Relaxed crystal structures

BaAg2SiSe3S (Cm), relaxed in r2SCAN:
{"group": "Cm", "cell": {"a": 9.85, "b": 9.948, "c": 6.5, "beta": 140.19}, "sites": [["Ag", "4b", 0.5, 0.2565, 0.5], ["Ba", "2a", -0.0012, 0, -0.0145], ["Si", "2a", 0.4819, 0, -0.0229], ["Se", "2a", 0.5306, 0, 0.6869], ["Se", "4b", 0.6412, 0.1882, 0.2888], ["S", "2a", 0.1561, 0, 0.6797]]}

CsAgZrSe2S (Cmcm), relaxed in r2SCAN:
{"group": "Cmcm", "cell": {"a": 4.001, "b": 15.931, "c": 10.302}, "sites": [["Cs", "4c", 0, 0.742, 0.25], ["Zr", "4a", 0, 0, 0], ["Ag", "4c", 0, 0.4575, 0.25], ["Se", "8f", 0, 0.3834, 0.0304], ["S", "4c", 0, 0.0526, 0.25]]}

CsCuZrSe2S (Cmcm), relaxed in r2SCAN:
{"group": "Cmcm", "cell": {"a": 3.887, "b": 15.914, "c": 10.011}, "sites": [["Cs", "4c", 0, 0.7365, 0.25], ["Zr", "4a", 0, 0, 0], ["Cu", "4c", 0, 0.4691, 0.25], ["Se", "8f", 0, 0.385, 0.0502], ["S", "4c", 0, 0.0498, 0.25]]}

Cs2AgVSe2S2 (Fdd2), relaxed in r2SCAN:
{"group": "Fdd2", "cell": {"a": 14.27, "b": 24.999, "c": 5.899}, "sites": [["V", "8a", 0, 0, 0], ["Ag", "8a", 0, 0, 0.4944], ["Cs", "16b", -0.0098, 0.178, 0.4688], ["S", "16b", 0.0987, 0.0456, 0.1998], ["Se", "16b", 0.0867, -0.0598, -0.213]]}

CsAg2VSe2S2 (P2), relaxed in r2SCAN:
{"group": "P2", "cell": {"a": 6.002, "b": 5.923, "c": 7.629, "beta": 109.87}, "sites": [["V", "1a", 0, 0, 0], ["Ag", "1a", 0, 0.4949, 0], ["Ag", "1c", 0.5, 0.0102, 0], ["Cs", "1d", 0.5, 0.7021, 0.5], ["S", "2e", 0.2862, 0.2026, 0.1873], ["Se", "2e", 0.8743, 0.7835, 0.2049]]}

RbAg2VSe3S (P1), relaxed in r2SCAN:
{"group": "P1", "cell": {"a": 6.005, "b": 5.97, "c": 7.301, "alpha": 92.39, "beta": 110.72, "gamma": 88.08}, "sites": [["V", "1a", 0, 0, 0], ["Ag", "1a", -0.0041, 0.4972, 0.0002], ["Ag", "1a", 0.4966, 0.0109, -0.0027], ["Rb", "1a", 0.5012, 0.7072, 0.4869], ["S", "1a", 0.2828, 0.2071, 0.1968], ["Se", "1a", 0.6894, 0.2075, 0.7823], ["Se", "1a", 0.8818, 0.8016, 0.2181], ["Se", "1a", 0.1277, 0.7692, 0.7896]]}

RbAg2VSe3S (C2), relaxed in r2SCAN:
{"group": "C2", "cell": {"a": 6.006, "b": 24.43, "c": 6.002, "beta": 90.51}, "sites": [["Rb", "4c", 0.2651, 0, 0.7343], ["V", "2a", 0, 0.8584, 0], ["Ag", "2b", 0, 0.858, 0.5], ["Ag", "2a", 0, 0.3562, 0], ["Se", "4c", 0.2213, 0.9192, 0.2186], ["Se", "4c", 0.2043, 0.7984, 0.792], ["V", "2a", 0, 0.1336, 0], ["Ag", "2b", 0, 0.133, 0.5], ["Ag", "2a", 0, 0.6341, 0], ["S", "4c", 0.2106, 0.0776, 0.2089], ["Se", "4c", 0.2066, 0.1932, 0.7908]]}

CsAg2VSe3S (C2), relaxed in r2SCAN:
{"group": "C2", "cell": {"a": 6.047, "b": 24.937, "c": 6.044, "beta": 90.46}, "sites": [["Cs", "4c", 0.2681, 0, 0.7312], ["V", "2a", 0, 0.8551, 0], ["Ag", "2b", 0, 0.8547, 0.5], ["Ag", "2a", 0, 0.3531, 0], ["Se", "4c", 0.2198, 0.9144, 0.2173], ["Se", "4c", 0.2041, 0.7969, 0.7924], ["V", "2a", 0, 0.1366, 0], ["Ag", "2b", 0, 0.136, 0.5], ["Ag", "2a", 0, 0.6373, 0], ["S", "4c", 0.2096, 0.0821, 0.2077], ["Se", "4c", 0.2059, 0.1946, 0.7911]]}

CsAg2VSe3S (Ama2), relaxed in r2SCAN:
{"group": "Ama2", "cell": {"a": 8.201, "b": 19.428, "c": 6.018}, "sites": [["Ag", "4a", 0, 0, 0.054], ["Ag", "4b", 0.25, 0.1137, 0.5], ["V", "4b", 0.25, 0.1135, -0.0015], ["Cs", "4b", 0.25, 0.8152, 0.7537], ["Se", "4b", 0.25, 0.0116, 0.7828], ["S", "4b", 0.25, 0.2034, 0.7947], ["Se", "8c", 0.013, 0.1236, 0.2149]]}

CsAg2AsSe3S (Ama2), relaxed in r2SCAN:
{"group": "Ama2", "cell": {"a": 7.582, "b": 20.526, "c": 6.68}, "sites": [["Ag", "4a", 0, 0, 0.06], ["Ag", "4b", 0.25, 0.0724, 0.337], ["As", "4b", 0.25, 0.1265, -0.1405], ["Cs", "4b", 0.25, 0.7946, 0.6707], ["Se", "4b", 0.25, 0.0283, 0.6897], ["S", "4b", 0.25, 0.2126, 0.6858], ["Se", "8c", 0.0052, 0.1237, 0.0842]]}

CsAg2PSe3S (Ama2), relaxed in r2SCAN:
{"group": "Ama2", "cell": {"a": 7.49, "b": 19.914, "c": 6.593}, "sites": [["Ag", "4a", 0, 0, 0.2781], ["Ag", "4b", 0.25, 0.0749, 0.554], ["P", "4b", 0.25, 0.1281, 0.075], ["Cs", "4b", 0.25, 0.8196, 0.8263], ["Se", "4b", 0.25, 0.031, 0.9136], ["S", "4b", 0.25, 0.2078, 0.8956], ["Se", "8c", 0.0113, 0.128, 0.2872]]}

CsAg2VSe3S (P1), relaxed in r2SCAN:
{"group": "P1", "cell": {"a": 6.024, "b": 5.985, "c": 7.677, "alpha": 92.05, "beta": 109.7, "gamma": 88.07}, "sites": [["V", "1a", 0, 0, 0], ["Ag", "1a", 0.9988, 0.4969, -0.0001], ["Ag", "1a", 0.4966, 0.007, 0.9979], ["Cs", "1a", 0.5021, 0.7069, 0.4883], ["S", "1a", 0.2784, 0.2047, 0.1851], ["Se", "1a", 0.6947, 0.2096, 0.7972], ["Se", "1a", 0.8773, 0.7989, 0.2048], ["Se", "1a", 0.1315, 0.7719, 0.8005]]}

CsAg2VSe3S (Ama2), relaxed in r2SCAN:
{"group": "Ama2", "cell": {"a": 8.098, "b": 19.562, "c": 6.045}, "sites": [["Ag", "4a", 0, 0, 0.05], ["Ag", "4b", 0.25, 0.1084, 0.5151], ["V", "4b", 0.25, 0.1111, 0.0126], ["Cs", "4b", 0.25, 0.823, 0.7634], ["S", "4b", 0.25, 0.0171, 0.8067], ["Se", "4b", 0.25, 0.2077, 0.8011], ["Se", "8c", 0.0112, 0.1202, 0.2291]]}
